Relaxed structures: F-43m GaP(100) on Pca21 Bi2MoO6(100)

6 cells of GaP(100) on 1 of Bi2MoO6(100), with [010] along [001]; the film is strained by +0.7% and −0.7% in the plane and +0.0% along its normal. The learned potential PET-MAD placed the film on the substrate, for up to three pairs of terminations. DFT then relaxed up to 6 Å on each side of the interface, with the rest of the substrate held and the rest of the film rigid, and the same atoms of each slab alone.

The interface (28 Bi, 42 Ga, 14 Mo, 84 O and 42 P atoms), relaxed in r2SCAN+rVV10:
210
Lattice="5.4732 0 0 0 16.1837 0 0 0 51.2" pbc="T T F"
O 1.624 3.781 6.892
O 3.43 8.178 6.999
O 3.705 16.052 7.09
O 3.981 12.137 7.271
O 3.804 5.355 7.602
O 0.824 13.597 7.573
Bi 5.026 7.144 7.732
Bi 5.065 1.064 8.135
Mo 2.658 4.096 8.203
O 0.509 10.443 8.159
Mo 5.419 12.181 8.223
Bi 2.826 14.689 8.421
Bi 2.803 9.565 8.507
O 3.338 2.436 8.6
O 1.557 4.737 9.438
O 1.487 16.095 9.423
O 1.954 12.257 9.532
O 4.358 8.046 9.552
O 1.628 8.136 9.644
O 4.222 16.116 9.741
O 4.722 12.564 9.852
O 4.208 4.489 10.089
O 0.53 2.418 10.458
O 3.418 10.359 10.744
Bi 2.562 1.271 10.819
Bi 0.109 9.263 10.956
Mo 2.841 12.104 11.031
Mo 0.1 4.115 11.088
Bi 2.722 6.794 11.086
Bi 5.439 14.885 11.201
O 3.192 13.905 11.409
O 0.62 5.869 11.503
O 2.038 3.732 12.173
O 1.507 11.815 12.157
O 1.528 0.029 12.316
O 4.361 8.111 12.338
O 1.613 8.12 12.444
O 4.282 0.02 12.456
O 4.769 3.781 12.644
O 4.203 11.854 12.741
O 0.512 13.889 13.402
O 3.339 5.826 13.471
Mo 2.839 4.055 13.726
Bi 0.076 6.828 13.678
Bi 2.755 14.916 13.66
Mo 0.102 12.129 13.821
Bi 0.018 1.268 13.887
Bi 2.813 9.356 13.869
O 3.249 2.294 14.146
O 0.602 10.358 14.076
O 1.467 4.33 14.806
O 2.032 12.403 14.903
O 4.35 8.064 15.103
O 1.545 16.163 15.091
O 1.613 8.064 15.181
O 4.282 16.163 15.193
O 4.769 12.403 15.381
O 4.203 4.33 15.478
O 0.512 2.294 16.139
O 3.339 10.358 16.209
Bi 2.755 1.268 16.397
Bi 0.076 9.356 16.416
Mo 2.839 12.129 16.463
Mo 0.102 4.055 16.558
Bi 2.813 6.828 16.606
Bi 0.018 14.916 16.624
O 0.602 5.826 16.813
O 3.249 13.889 16.883
O 1.467 11.854 17.544
O 2.032 3.781 17.64
O 1.545 0.02 17.829
O 4.35 8.12 17.84
O 4.282 0.02 17.93
O 1.613 8.12 17.919
O 4.769 3.781 18.118
O 4.203 11.854 18.215
O 3.339 5.826 18.946
O 0.512 13.889 18.876
Bi 2.755 14.916 19.134
Mo 2.839 4.055 19.2
Bi 0.076 6.828 19.153
Bi 2.813 9.356 19.343
Mo 0.102 12.129 19.295
Bi 0.018 1.268 19.362
O 3.249 2.294 19.62
O 0.602 10.358 19.55
O 1.467 4.33 20.281
O 2.032 12.403 20.378
O 1.534 16.158 20.523
O 4.352 8.036 20.592
O 1.601 8.047 20.66
O 4.272 16.182 20.707
O 4.784 12.39 20.863
O 4.225 4.337 21.023
O 0.575 2.254 21.504
O 3.369 10.287 21.551
Bi 2.711 1.298 21.847
Bi 0.048 9.417 21.843
Mo 2.871 12.055 21.91
Mo 0.108 3.955 22.092
Bi 2.772 6.864 22.089
Bi 0.032 14.993 22.113
O 0.695 5.657 22.517
O 3.345 13.686 22.578
O 1.598 11.651 23.037
O 2.041 3.47 23.209
O 1.593 16.13 23.183
O 4.369 8.256 23.381
O 1.634 8.128 23.515
O 4.767 3.423 23.562
O 4.515 11.258 23.633
O 4.341 16.171 23.67
O 3.667 5.662 24.163
O 0.559 13.816 24.223
Mo 2.828 4.113 24.663
Bi 2.96 9.387 24.699
Bi 2.707 14.989 24.655
Bi 5.438 6.85 24.835
Mo 5.42 12.261 24.812
Bi 5.375 1.294 25.263
O 1.491 4.779 25.528
O 3.348 2.691 25.67
O 1.19 11.327 25.698
O 1.764 0.352 25.814
O 4.018 12.787 25.777
O 3.725 7.797 25.867
Ga 2.6 12.082 27.049
Ga 2.58 1.475 27.108
Ga 2.825 6.873 27.237
P 4.249 0.013 27.621
P 1.07 8.203 27.629
P 4.187 5.167 27.68
P 4.095 10.528 27.706
P 1.142 13.684 27.665
P 1.007 2.897 27.826
Ga 5.375 12.11 29.019
Ga 2.643 4.056 29.106
Ga 5.376 6.697 29.079
Ga 2.615 9.41 29.118
Ga 2.643 14.792 29.058
Ga 5.432 1.36 29.193
P 4.033 13.468 30.425
P 3.977 2.668 30.495
P 1.29 5.403 30.48
P 3.993 8.04 30.467
P 1.251 10.78 30.451
P 1.335 16.163 30.483
Ga 5.378 4.029 31.814
Ga 2.646 6.726 31.846
Ga 5.368 9.415 31.811
Ga 2.643 12.124 31.805
Ga 5.393 14.813 31.81
Ga 2.647 1.336 31.858
P 1.276 2.68 33.186
P 4.013 5.377 33.186
P 1.276 8.074 33.186
P 4.013 10.771 33.186
P 1.276 13.469 33.186
P 4.013 16.166 33.186
Ga 5.381 1.331 34.545
Ga 2.645 4.028 34.545
Ga 5.381 6.725 34.545
Ga 2.645 9.423 34.545
Ga 5.381 12.12 34.545
Ga 2.645 14.817 34.545
P 4.013 2.68 35.904
P 1.276 5.377 35.904
P 4.013 8.074 35.904
P 1.276 10.771 35.904
P 4.013 13.469 35.904
P 1.276 16.166 35.904
Ga 2.645 1.331 37.264
Ga 5.381 4.028 37.264
Ga 2.645 6.725 37.264
Ga 5.381 9.423 37.264
Ga 2.645 12.12 37.264
Ga 5.381 14.817 37.264
P 1.276 2.68 38.623
P 4.013 5.377 38.623
P 1.276 8.074 38.623
P 4.013 10.771 38.623
P 1.276 13.469 38.623
P 4.013 16.166 38.623
Ga 5.383 1.329 39.983
Ga 2.648 4.026 39.979
Ga 5.383 6.723 39.983
Ga 2.648 9.421 39.979
Ga 5.383 12.118 39.983
Ga 2.648 14.816 39.979
P 4.013 2.682 41.329
P 1.279 5.368 41.332
P 4.013 8.076 41.329
P 1.279 10.762 41.332
P 4.013 13.471 41.329
P 1.279 16.157 41.332
Ga 2.646 1.327 42.712
Ga 5.381 4.026 42.723
Ga 2.646 6.721 42.712
Ga 5.381 9.421 42.723
Ga 2.646 12.116 42.712
Ga 5.381 14.815 42.723
P 4.187 0.159 44.167
P 1.099 2.495 44.164
P 4.187 5.553 44.167
P 1.099 7.889 44.164
P 4.187 10.948 44.167
P 1.099 13.284 44.164
Ga 2.639 4.027 44.299
Ga 2.639 9.422 44.299
Ga 2.639 14.816 44.299

The strained slab of F-43m GaP(100) alone (42 Ga and 42 P atoms), relaxed in r2SCAN+rVV10:
84
Lattice="5.4732 0 0 0 16.1837 0 0 0 30.24" pbc="T T F"
Ga 2.657 1.331 6.661
Ga 2.657 6.726 6.662
Ga 2.657 12.121 6.662
P 1.114 2.862 6.853
P 4.203 5.196 6.853
P 1.114 8.257 6.854
P 4.202 10.591 6.854
P 1.114 13.652 6.854
P 4.202 15.986 6.853
Ga 5.396 1.331 8.301
Ga 2.659 4.028 8.308
Ga 5.396 6.726 8.301
Ga 2.659 9.423 8.309
Ga 5.396 12.121 8.301
Ga 2.659 14.818 8.309
P 4.029 2.678 9.683
P 1.29 5.378 9.683
P 4.029 8.072 9.684
P 1.29 10.773 9.683
P 4.028 13.467 9.683
P 1.29 16.168 9.683
Ga 2.66 1.33 11.042
Ga 5.397 4.027 11.041
Ga 2.66 6.724 11.042
Ga 5.397 9.422 11.041
Ga 2.66 12.119 11.042
Ga 5.397 14.816 11.041
P 1.291 2.678 12.4
P 4.028 5.375 12.4
P 1.291 8.072 12.4
P 4.028 10.769 12.4
P 1.291 13.467 12.4
P 4.028 16.164 12.4
Ga 5.396 1.329 13.759
Ga 2.66 4.026 13.759
Ga 5.396 6.723 13.759
Ga 2.66 9.421 13.759
Ga 5.396 12.118 13.759
Ga 2.66 14.815 13.759
P 4.028 2.678 15.119
P 1.291 5.375 15.119
P 4.028 8.072 15.119
P 1.291 10.769 15.119
P 4.028 13.467 15.119
P 1.291 16.164 15.119
Ga 2.66 1.329 16.478
Ga 5.396 4.026 16.478
Ga 2.66 6.723 16.478
Ga 5.396 9.421 16.478
Ga 2.66 12.118 16.478
Ga 5.396 14.815 16.478
P 1.291 2.678 17.837
P 4.028 5.375 17.837
P 1.291 8.072 17.837
P 4.028 10.769 17.837
P 1.291 13.467 17.837
P 4.028 16.164 17.837
Ga 5.398 1.327 19.197
Ga 2.663 4.024 19.193
Ga 5.398 6.721 19.197
Ga 2.663 9.419 19.193
Ga 5.398 12.116 19.197
Ga 2.663 14.814 19.193
P 4.028 2.68 20.543
P 1.294 5.366 20.546
P 4.028 8.074 20.543
P 1.294 10.76 20.546
P 4.028 13.469 20.543
P 1.294 16.155 20.546
Ga 2.661 1.325 21.926
Ga 5.396 4.024 21.937
Ga 2.661 6.72 21.926
Ga 5.396 9.419 21.937
Ga 2.661 12.114 21.926
Ga 5.396 14.813 21.937
P 4.202 0.157 23.381
P 1.114 2.493 23.378
P 4.202 5.551 23.381
P 1.114 7.887 23.378
P 4.202 10.946 23.381
P 1.114 13.282 23.378
Ga 2.654 4.025 23.513
Ga 2.654 9.42 23.513
Ga 2.654 14.814 23.513

The interface (28 Bi, 42 Ga, 14 Mo, 84 O and 42 P atoms), relaxed in r2SCAN+rVV10:
210
Lattice="5.4732 0 0 0 16.1837 0 0 0 50.4" pbc="T T F"
O 1.388 3.936 6.51
O 3.586 8.004 6.591
O 0.902 16.088 6.623
O 0.733 13.335 6.926
O 3.848 11.896 6.973
O 3.807 5.182 7.204
Bi 5.079 6.893 7.418
Bi 2.241 14.816 7.489
Mo 2.512 4.048 7.789
Mo 5.298 12.094 7.876
Bi 0.128 1.257 8.08
O 2.944 2.338 8.127
Bi 2.868 9.384 8.085
O 0.443 10.417 8.053
O 1.526 4.748 9.11
O 1.915 12.646 9.128
O 4.346 7.994 9.171
O 1.549 16.076 9.191
O 4.31 16.15 9.247
O 1.623 8.059 9.29
O 4.697 12.695 9.453
O 4.221 4.329 9.667
O 0.606 2.365 10.168
O 3.387 10.49 10.164
Bi 2.805 1.182 10.508
Bi 0.122 9.237 10.548
Mo 2.813 12.214 10.577
Mo 0.114 4.093 10.705
Bi 2.712 6.739 10.747
Bi 5.445 14.879 10.777
O 0.563 5.871 11.123
O 3.238 13.934 11.119
O 1.498 11.825 11.695
O 2.051 3.772 11.783
O 1.563 0.031 11.947
O 4.346 8.113 11.949
O 4.282 0.02 12.069
O 1.613 8.12 12.058
O 4.769 3.781 12.257
O 4.203 11.854 12.354
O 0.512 13.889 13.015
O 3.339 5.826 13.085
Mo 2.839 4.055 13.339
Bi 0.076 6.828 13.292
Bi 2.755 14.916 13.273
Mo 0.102 12.129 13.434
Bi 0.018 1.268 13.501
Bi 2.813 9.356 13.482
O 0.602 10.358 13.689
O 3.249 2.294 13.759
O 1.467 4.33 14.42
O 2.032 12.403 14.517
O 4.35 8.064 14.716
O 1.545 16.163 14.705
O 1.613 8.064 14.795
O 4.282 16.163 14.806
O 4.769 12.403 14.994
O 4.203 4.33 15.091
O 0.512 2.294 15.752
O 3.339 10.358 15.822
Bi 2.755 1.268 16.01
Bi 0.076 9.356 16.029
Mo 2.839 12.129 16.076
Mo 0.102 4.055 16.172
Bi 2.813 6.828 16.219
Bi 0.018 14.916 16.238
O 0.602 5.826 16.426
O 3.249 13.889 16.496
O 1.467 11.854 17.157
O 2.032 3.781 17.254
O 1.545 0.02 17.442
O 4.282 0.02 17.543
O 1.613 8.12 17.532
O 4.35 8.12 17.453
O 4.769 3.781 17.731
O 4.203 11.854 17.828
O 0.512 13.889 18.489
O 3.339 5.826 18.559
Bi 2.755 14.916 18.748
Mo 2.839 4.055 18.814
Bi 0.076 6.828 18.766
Mo 0.102 12.129 18.909
Bi 0.018 1.268 18.975
Bi 2.813 9.356 18.956
O 3.249 2.294 19.233
O 0.602 10.358 19.163
O 1.467 4.33 19.894
O 2.032 12.403 19.991
O 4.351 8.019 20.188
O 1.538 16.134 20.221
O 1.6 8.075 20.299
O 4.276 16.148 20.297
O 4.234 4.42 20.526
O 4.792 12.465 20.47
O 3.431 10.326 21.055
O 0.564 2.253 21.158
Bi 2.726 1.318 21.485
Bi 0.023 9.395 21.458
Mo 2.889 12.056 21.523
Mo 0.028 3.959 21.668
Bi 2.782 6.867 21.719
Bi 5.439 14.969 21.722
O 0.74 5.531 22.186
O 3.306 13.742 22.16
O 1.641 11.498 22.624
O 4.206 8.19 22.916
O 1.562 0.148 23.011
O 4.515 3.475 23.028
O 4.406 11.449 23.129
O 4.298 0.04 23.156
O 1.871 3.143 23.229
O 1.527 8.085 23.161
O 0.924 13.618 23.734
O 3.301 5.713 23.874
Mo 0.034 12.168 24.333
Bi 0.17 1.272 24.388
Mo 2.675 4.167 24.46
Bi 0.019 7.073 24.481
Bi 2.898 9.332 24.495
Bi 2.648 14.922 24.45
O 0.715 10.687 25.168
O 1.199 4.693 25.343
O 4.394 12.996 25.38
O 0.867 15.747 25.439
O 3.806 3.194 25.458
O 1.945 7.777 25.876
Ga 5.155 9.481 26.449
Ga 5.295 3.962 26.635
Ga 5.448 14.761 26.776
P 3.755 16.173 27.216
P 1.295 2.375 27.284
P 3.85 5.553 27.315
P 3.673 10.92 27.348
P 1.441 13.155 27.285
P 1.297 8.142 27.369
Ga 2.615 3.917 28.616
Ga 5.311 1.207 28.681
Ga 5.391 6.593 28.699
Ga 5.365 11.999 28.661
Ga 2.598 14.675 28.68
Ga 2.726 9.384 28.787
P 3.961 2.572 30.035
P 1.278 5.245 30.047
P 1.219 16.027 30.048
P 4.06 7.973 30.083
P 1.229 10.649 30.081
P 4.015 13.369 30.051
Ga 2.604 1.208 31.398
Ga 5.354 3.907 31.403
Ga 2.639 6.611 31.406
Ga 2.628 12.018 31.404
Ga 5.359 14.699 31.431
Ga 5.373 9.321 31.457
P 1.256 2.566 32.778
P 3.993 5.263 32.778
P 1.256 7.96 32.778
P 3.993 10.658 32.778
P 1.256 13.355 32.778
P 3.993 16.052 32.778
Ga 5.361 1.217 34.137
Ga 2.625 3.914 34.137
Ga 5.361 6.612 34.137
Ga 2.625 9.309 34.137
Ga 5.361 12.006 34.137
Ga 2.625 14.704 34.137
P 3.993 2.566 35.496
P 1.256 5.263 35.496
P 3.993 7.96 35.496
P 1.256 10.658 35.496
P 3.993 13.355 35.496
P 1.256 16.052 35.496
Ga 2.625 1.217 36.855
Ga 5.361 3.914 36.855
Ga 2.625 6.612 36.855
Ga 5.361 9.309 36.855
Ga 2.625 12.006 36.855
Ga 5.361 14.704 36.855
P 1.256 2.566 38.214
P 3.993 5.263 38.214
P 1.256 7.96 38.214
P 3.993 10.658 38.214
P 1.256 13.355 38.214
P 3.993 16.052 38.214
Ga 5.365 1.215 39.57
Ga 2.627 3.912 39.575
Ga 5.365 6.61 39.57
Ga 2.627 9.307 39.575
Ga 5.365 12.005 39.57
Ga 2.627 14.701 39.575
P 3.996 2.557 40.923
P 1.256 5.265 40.921
P 3.996 7.951 40.923
P 1.256 10.66 40.921
P 3.996 13.346 40.923
P 1.256 16.054 40.921
Ga 2.624 1.215 42.315
Ga 5.363 3.911 42.303
Ga 2.624 6.61 42.315
Ga 5.363 9.305 42.303
Ga 2.624 12.004 42.315
Ga 5.363 14.7 42.303
P 1.43 2.742 43.758
P 3.816 5.078 43.755
P 1.43 8.137 43.758
P 3.816 10.473 43.755
P 1.43 13.531 43.758
P 3.816 15.867 43.755
Ga 5.356 1.216 43.89
Ga 5.356 6.611 43.89
Ga 5.356 12.005 43.89

The interface (28 Bi, 42 Ga, 14 Mo, 84 O and 42 P atoms), relaxed in r2SCAN+rVV10:
210
Lattice="5.4732 0 0 0 16.1837 0 0 0 51.84" pbc="T T F"
O 1.624 3.781 6.56
O 3.43 8.178 6.668
O 3.705 16.052 6.758
O 3.981 12.137 6.939
O 0.824 13.597 7.241
O 3.804 5.355 7.27
Bi 5.026 7.144 7.4
Bi 5.065 1.064 7.803
O 0.509 10.443 7.827
Mo 2.658 4.096 7.872
Mo 5.419 12.181 7.891
Bi 2.826 14.689 8.089
Bi 2.803 9.565 8.175
O 3.338 2.436 8.269
O 1.557 4.737 9.107
O 1.487 16.095 9.091
O 4.358 8.046 9.22
O 1.954 12.257 9.201
O 1.628 8.136 9.312
O 4.222 16.116 9.409
O 4.722 12.564 9.52
O 4.208 4.489 9.757
O 0.53 2.418 10.126
O 3.418 10.359 10.412
Bi 2.562 1.271 10.488
Bi 0.109 9.263 10.624
Mo 2.841 12.104 10.699
Mo 0.1 4.115 10.756
Bi 2.722 6.794 10.755
Bi 5.439 14.885 10.869
O 3.192 13.905 11.077
O 0.62 5.869 11.171
O 2.038 3.732 11.841
O 1.507 11.815 11.825
O 1.528 0.029 11.984
O 4.361 8.111 12.006
O 4.282 0.02 12.124
O 1.613 8.12 12.113
O 4.769 3.781 12.312
O 4.203 11.854 12.409
O 3.339 5.826 13.14
O 0.512 13.889 13.07
Bi 0.076 6.828 13.347
Bi 2.755 14.916 13.328
Mo 2.839 4.055 13.394
Bi 2.813 9.356 13.537
Mo 0.102 12.129 13.489
Bi 0.018 1.268 13.556
O 0.602 10.358 13.744
O 3.249 2.294 13.814
O 1.467 4.33 14.475
O 2.032 12.403 14.572
O 1.613 8.064 14.85
O 4.35 8.064 14.771
O 1.545 16.163 14.76
O 4.282 16.163 14.861
O 4.769 12.403 15.049
O 4.203 4.33 15.146
O 0.512 2.294 15.807
O 3.339 10.358 15.877
Bi 2.755 1.268 16.065
Bi 0.076 9.356 16.084
Mo 2.839 12.129 16.131
Mo 0.102 4.055 16.227
Bi 2.813 6.828 16.274
Bi 0.018 14.916 16.293
O 0.602 5.826 16.481
O 3.249 13.889 16.551
O 1.467 11.854 17.212
O 2.032 3.781 17.309
O 1.545 0.02 17.497
O 4.35 8.12 17.508
O 4.282 0.02 17.598
O 1.613 8.12 17.587
O 4.769 3.781 17.786
O 4.203 11.854 17.883
O 0.512 13.889 18.544
O 3.339 5.826 18.614
Bi 0.076 6.828 18.821
Bi 2.755 14.916 18.802
Mo 2.839 4.055 18.869
Bi 0.018 1.268 19.03
Bi 2.813 9.356 19.011
Mo 0.102 12.129 18.964
O 0.602 10.358 19.218
O 3.249 2.294 19.288
O 1.467 4.33 19.949
O 2.032 12.403 20.046
O 1.565 16.163 20.221
O 4.342 8.043 20.272
O 1.606 8.065 20.31
O 4.294 16.165 20.335
O 4.24 4.319 20.544
O 4.778 12.362 20.524
O 0.593 2.279 21.221
O 3.318 10.32 21.315
Bi 2.756 1.295 21.547
Bi 0.066 9.359 21.52
Mo 2.843 12.079 21.604
Mo 0.087 4.007 21.682
Bi 2.801 6.773 21.736
Bi 0.018 14.944 21.714
O 0.455 5.831 22.032
O 3.384 13.755 22.112
O 1.913 3.946 22.801
O 1.593 11.851 22.821
O 1.542 0 22.912
O 1.576 8.046 23.035
O 4.28 8.163 23.036
O 4.233 16.162 23.05
O 4.625 3.477 23.08
O 4.496 11.422 23.401
O 3.668 5.695 23.815
O 0.262 13.95 24.058
Bi 0.12 6.798 24.217
Bi 2.807 14.975 24.233
Mo 2.878 4.062 24.33
Bi 0.188 1.316 24.512
Bi 2.89 9.287 24.451
O 2.818 2.286 24.624
Mo 5.419 12.322 24.617
O 1.897 4.826 25.623
O 1.61 0.088 25.695
O 2.774 7.599 25.713
O 1.317 11.829 25.729
O 4.117 12.687 25.817
P 5.313 9.194 25.854
P 4.835 3.492 26.083
P 4.197 15.989 26.453
Ga 3.852 7.968 27.184
Ga 0.907 4.674 27.285
Ga 0.95 10.621 27.256
Ga 4.067 13.708 27.421
Ga 0.938 15.929 27.392
Ga 3.847 2.096 27.566
P 5.214 6.454 28.485
P 2.47 9.315 28.589
P 2.433 3.636 28.736
P 5.204 12.034 28.694
P 2.361 14.596 28.725
P 5.362 1.125 29.006
Ga 3.839 5.165 29.944
Ga 1.074 7.87 29.922
Ga 3.819 10.594 30.023
Ga 1.105 13.232 30.148
Ga 3.827 15.93 30.108
Ga 1.133 2.536 30.299
P 2.458 6.526 31.345
P 5.207 9.217 31.371
P 2.504 1.098 31.499
P 5.147 3.886 31.471
P 2.488 11.899 31.453
P 5.194 14.588 31.464
Ga 3.835 2.473 32.795
Ga 1.099 5.17 32.795
Ga 3.835 7.867 32.795
Ga 1.099 10.565 32.795
Ga 3.835 13.262 32.795
Ga 1.099 15.959 32.795
P 5.203 1.124 34.154
P 2.467 3.821 34.154
P 5.203 6.519 34.154
P 2.467 9.216 34.154
P 5.203 11.913 34.154
P 2.467 14.611 34.154
Ga 1.099 2.473 35.514
Ga 3.835 5.17 35.514
Ga 1.099 7.867 35.514
Ga 3.835 10.565 35.514
Ga 1.099 13.262 35.514
Ga 3.835 15.959 35.514
P 2.467 1.124 36.873
P 5.203 3.821 36.873
P 2.467 6.519 36.873
P 5.203 9.216 36.873
P 2.467 11.913 36.873
P 5.203 14.611 36.873
Ga 3.835 2.473 38.232
Ga 1.099 5.17 38.232
Ga 3.835 7.867 38.232
Ga 1.099 10.565 38.232
Ga 3.835 13.262 38.232
Ga 1.099 15.959 38.232
P 5.2 1.121 39.596
P 2.464 3.82 39.569
P 5.2 6.516 39.596
P 2.464 9.215 39.569
P 5.2 11.91 39.596
P 2.464 14.609 39.569
Ga 1.118 2.485 40.937
Ga 3.815 5.15 40.943
Ga 1.118 7.88 40.937
Ga 3.815 10.545 40.943
Ga 1.118 13.274 40.937
Ga 3.815 15.939 40.943
P 2.467 1.125 42.326
P 5.205 3.817 42.311
P 2.467 6.52 42.326
P 5.205 9.212 42.311
P 2.467 11.914 42.326
P 5.205 14.606 42.311
Ga 0.77 0.102 43.597
Ga 4.169 2.143 43.602
Ga 0.77 5.496 43.597
Ga 4.169 7.538 43.602
Ga 0.77 10.891 43.597
Ga 4.169 12.933 43.602
P 5.167 1.077 45.293
P 5.167 6.472 45.293
P 5.167 11.867 45.293

The strained slab of F-43m GaP(100) alone (42 Ga and 42 P atoms), relaxed in r2SCAN+rVV10:
84
Lattice="5.4732 0 0 0 16.1837 0 0 0 33.6" pbc="T T F"
P 5.129 3.903 7.017
P 5.132 9.296 7.016
P 5.133 14.69 7.018
Ga 4.201 2.795 8.7
Ga 0.775 4.817 8.701
Ga 4.202 8.19 8.698
Ga 0.777 10.211 8.7
Ga 4.203 13.584 8.7
Ga 0.777 15.606 8.701
P 5.232 1.118 9.995
P 2.478 3.797 9.978
P 5.232 6.513 9.996
P 2.48 9.191 9.977
P 5.234 11.906 9.996
P 2.48 14.586 9.978
Ga 1.127 2.454 11.377
Ga 3.833 5.173 11.354
Ga 1.127 7.849 11.376
Ga 3.834 10.567 11.354
Ga 1.128 13.243 11.377
Ga 3.834 15.962 11.355
P 2.484 1.112 12.733
P 5.213 3.816 12.718
P 2.484 6.506 12.732
P 5.214 9.21 12.718
P 2.485 11.9 12.733
P 5.214 14.604 12.718
Ga 3.849 2.463 14.083
Ga 1.113 5.16 14.083
Ga 3.849 7.857 14.083
Ga 1.113 10.555 14.083
Ga 3.849 13.252 14.083
Ga 1.113 15.949 14.083
P 5.217 1.114 15.442
P 2.481 3.812 15.442
P 5.217 6.509 15.442
P 2.481 9.206 15.442
P 5.217 11.903 15.442
P 2.481 14.601 15.442
Ga 1.113 2.463 16.801
Ga 3.849 5.16 16.801
Ga 1.113 7.857 16.801
Ga 3.849 10.555 16.801
Ga 1.113 13.252 16.801
Ga 3.849 15.949 16.801
P 2.481 1.114 18.16
P 5.217 3.812 18.16
P 2.481 6.509 18.16
P 5.217 9.206 18.16
P 2.481 11.903 18.16
P 5.217 14.601 18.16
Ga 3.849 2.463 19.519
Ga 1.113 5.16 19.519
Ga 3.849 7.857 19.519
Ga 1.113 10.555 19.519
Ga 3.849 13.252 19.519
Ga 1.113 15.949 19.519
P 5.214 1.111 20.883
P 2.478 3.81 20.857
P 5.214 6.506 20.883
P 2.478 9.205 20.857
P 5.214 11.9 20.883
P 2.478 14.599 20.857
Ga 1.132 2.475 22.224
Ga 3.829 5.14 22.23
Ga 1.132 7.87 22.224
Ga 3.829 10.535 22.23
Ga 1.132 13.264 22.224
Ga 3.829 15.929 22.23
P 2.481 1.115 23.613
P 5.219 3.807 23.598
P 2.481 6.51 23.613
P 5.219 9.202 23.598
P 2.481 11.904 23.613
P 5.219 14.596 23.598
Ga 0.784 0.092 24.884
Ga 4.183 2.133 24.89
Ga 0.784 5.486 24.884
Ga 4.183 7.528 24.89
Ga 0.784 10.881 24.884
Ga 4.183 12.923 24.89
P 5.181 1.067 26.581
P 5.181 6.462 26.581
P 5.181 11.857 26.581
